Relaxed structures: R-3m SnSb2Te4(0001) on R-3 MgTiO3(0001)

4 cells of SnSb2Te4(0001) on 3 of MgTiO3(0001), with [2-1-10] along [10-10]; the film is strained by +0.8% and +0.8% in the plane and −1.0% along its normal. The learned potential PET-MAD placed the film on the substrate, for up to three pairs of terminations. DFT then relaxed up to 6 Å on each side of the interface, with the rest of the substrate held and the rest of the film rigid, and the same atoms of each slab alone.

The interface (24 Mg, 72 O, 16 Sb, 8 Sn, 32 Te and 24 Ti atoms), relaxed in r2SCAN+rVV10:
176
Lattice="0 8.7375 0 -7.5669 -4.3688 0 0 0 57.6" pbc="T T F"
Mg -5.047 -0.001 6.552
Mg -0.003 -0.001 6.552
Mg -2.525 4.367 6.552
O -5.937 -1.639 6.883
O -3.183 0.048 6.882
O -6.02 1.589 6.881
O -0.976 1.589 6.881
O -3.414 2.729 6.883
O -5.705 4.417 6.882
O -0.661 4.417 6.882
O -3.498 5.957 6.881
O -0.892 7.098 6.883
Ti -2.526 -1.457 7.706
Ti -5.048 2.912 7.706
Ti -0.003 2.912 7.706
Ti -5.048 -2.913 8.215
Ti -2.525 1.456 8.215
Ti -0.003 5.825 8.215
O -6.719 -2.778 9.079
O -4.091 -1.531 9.079
O -6.847 -0.061 9.078
O -1.802 -0.061 9.078
O -4.197 1.591 9.079
O -6.613 2.838 9.079
O -1.569 2.838 9.079
O -4.325 4.308 9.078
O -1.675 5.959 9.079
Mg -5.045 0.001 10.03
Mg -0.001 0.001 10.03
Mg -2.523 4.369 10.03
Mg -2.523 -1.456 10.572
Mg -5.045 2.913 10.572
Mg 0 2.913 10.572
O -5.741 -1.374 11.495
O -3.506 0.084 11.495
O -5.886 1.29 11.495
O -0.842 1.29 11.495
O -3.219 2.995 11.495
O -6.029 4.453 11.495
O -0.984 4.453 11.495
O -3.364 5.659 11.495
O -0.697 7.363 11.495
Ti -5.045 -2.913 12.298
Ti -2.522 1.456 12.298
Ti 0 5.825 12.298
Ti -5.045 0 12.911
Ti 0 0 12.911
Ti -2.522 4.369 12.911
O -6.583 -2.996 13.714
O -4.348 -1.538 13.714
O -6.725 0.166 13.714
O -1.681 0.166 13.714
O -4.061 1.372 13.714
O -6.87 2.83 13.714
O -1.826 2.83 13.714
O -4.203 4.535 13.714
O -1.538 5.741 13.714
Mg -2.522 -1.456 14.61
Mg -5.045 2.913 14.61
Mg 0 2.913 14.61
Mg -5.045 -2.913 15.201
Mg -2.522 1.456 15.201
Mg 0 5.825 15.201
O -6.029 -1.372 16.097
O -3.364 -0.166 16.097
O -5.741 1.538 16.097
O -0.697 1.538 16.097
O -3.506 2.996 16.097
O -5.886 4.203 16.097
O -0.842 4.203 16.097
O -3.219 5.907 16.097
O -0.984 7.365 16.097
Ti -5.045 0 16.899
Ti 0 0 16.899
Ti -2.522 4.369 16.899
Ti -2.522 -1.456 17.513
Ti -5.045 2.913 17.513
Ti 0 2.913 17.513
O -6.87 -2.995 18.315
O -4.203 -1.29 18.315
O -6.583 -0.084 18.315
O -1.538 -0.084 18.315
O -4.348 1.374 18.315
O -6.725 3.078 18.315
O -1.681 3.078 18.315
O -4.061 4.285 18.315
O -1.826 5.743 18.315
Mg -7.565 1.457 19.228
Mg -2.523 1.457 19.229
Mg -5.045 5.824 19.229
Mg -5.044 -0.003 19.789
Mg -0.003 0.001 19.788
Mg -2.52 4.37 19.79
O -5.899 -1.598 20.743
O -3.234 0.057 20.736
O -6.008 1.532 20.716
O -0.955 1.538 20.742
O -3.368 2.767 20.719
O -5.757 4.435 20.716
O -0.711 4.426 20.744
O -3.477 5.908 20.737
O -0.856 7.14 20.735
Ti -7.566 -1.46 21.626
Ti -2.52 -1.455 21.619
Ti -5.047 2.912 21.587
Ti -7.559 1.449 22.091
Ti -2.525 1.465 22.093
Ti -5.048 5.82 22.092
O -6.682 -2.752 22.945
O -4.077 -1.61 22.948
O -6.888 -0.044 22.947
O -1.876 -0.035 22.945
O -4.164 1.635 22.905
O -6.59 2.786 22.9
O -1.563 2.791 22.947
O -4.38 4.313 22.903
O -1.612 6.01 22.946
Mg -5.024 -0.008 23.318
Mg -2.527 4.388 23.316
Mg -0.015 8.722 23.316
Te -7.539 -1.465 26.031
Te -3.775 0.662 26.071
Te -3.69 5.089 26.092
Te -0.003 7.318 26.08
Sb -6.385 -3.632 27.736
Sb -2.48 -1.431 27.664
Sb -6.171 0.644 27.743
Sb -2.403 3.058 27.761
Te -5.024 -1.442 29.68
Te -1.198 0.706 29.68
Te -5.014 2.902 29.686
Te -1.242 5.07 29.687
Sn -7.524 -1.452 31.557
Sn -3.74 0.733 31.557
Sn -7.524 2.917 31.557
Sn -3.74 5.102 31.557
Te -6.262 0.734 33.416
Te -2.478 2.918 33.416
Te -6.262 5.102 33.416
Te -2.478 7.287 33.416
Sb -4.998 -1.45 35.375
Sb -1.215 0.734 35.375
Sb -4.998 2.919 35.375
Sb -1.215 5.103 35.375
Te -7.521 -1.449 37.011
Te -3.737 0.735 37.011
Te -7.521 2.92 37.011
Te -3.737 5.104 37.011
Te -6.259 0.734 40.059
Te -2.476 2.919 40.059
Te -6.259 5.103 40.059
Te -2.476 7.287 40.059
Sb -5.002 -1.45 41.698
Sb -1.218 0.735 41.698
Sb -5.002 2.919 41.698
Sb -1.218 5.103 41.698
Te -7.523 -1.451 43.658
Te -3.74 0.733 43.658
Te -7.523 2.917 43.658
Te -3.74 5.102 43.658
Sn -6.263 0.733 45.521
Sn -2.479 2.917 45.521
Sn -6.263 5.102 45.521
Sn -2.479 7.286 45.521
Te -5.003 -1.451 47.375
Te -1.22 0.733 47.375
Te -5.003 2.917 47.375
Te -1.22 5.102 47.375
Sb -7.525 -1.445 49.343
Sb -3.741 0.739 49.343
Sb -7.525 2.924 49.343
Sb -3.741 5.108 49.343
Te -6.262 0.737 50.99
Te -2.479 2.921 50.99
Te -6.262 5.105 50.99
Te -2.479 7.29 50.99

The strained slab of R-3m SnSb2Te4(0001) alone (16 Sb, 8 Sn and 32 Te atoms), relaxed in r2SCAN+rVV10:
56
Lattice="0 8.7375 0 -7.5669 -4.3688 0 0 0 38.4" pbc="T T F"
Te -7.533 -1.478 6.741
Te -3.75 0.706 6.74
Te -7.533 2.89 6.741
Te -3.75 5.074 6.741
Sb -6.244 0.754 8.387
Sb -2.462 2.938 8.387
Sb -6.245 5.122 8.387
Sb -2.462 7.307 8.387
Te -5.012 -1.479 10.338
Te -1.229 0.705 10.338
Te -5.012 2.889 10.338
Te -1.228 5.074 10.338
Sn -7.522 -1.459 12.218
Sn -3.739 0.725 12.218
Sn -7.522 2.909 12.218
Sn -3.739 5.094 12.218
Te -6.26 0.726 14.077
Te -2.477 2.91 14.077
Te -6.26 5.095 14.077
Te -2.477 7.279 14.077
Sb -4.997 -1.458 16.036
Sb -1.214 0.726 16.036
Sb -4.997 2.911 16.036
Sb -1.214 5.095 16.036
Te -7.519 -1.457 17.672
Te -3.736 0.728 17.672
Te -7.519 2.912 17.672
Te -3.736 5.096 17.672
Te -6.258 0.727 20.721
Te -2.474 2.911 20.721
Te -6.258 5.095 20.721
Te -2.474 7.28 20.721
Sb -5.001 -1.457 22.359
Sb -1.217 0.727 22.359
Sb -5.001 2.911 22.359
Sb -1.217 5.096 22.359
Te -7.522 -1.459 24.319
Te -3.738 0.725 24.319
Te -7.522 2.91 24.319
Te -3.738 5.094 24.319
Sn -6.261 0.725 26.182
Sn -2.478 2.909 26.182
Sn -6.261 5.094 26.182
Sn -2.478 7.278 26.182
Te -5.002 -1.459 28.037
Te -1.218 0.725 28.037
Te -5.002 2.91 28.037
Te -1.218 5.094 28.037
Sb -7.523 -1.453 30.005
Sb -3.74 0.732 30.005
Sb -7.523 2.916 30.005
Sb -3.74 5.1 30.005
Te -6.261 0.729 31.651
Te -2.477 2.913 31.651
Te -6.261 5.098 31.651
Te -2.477 7.282 31.651
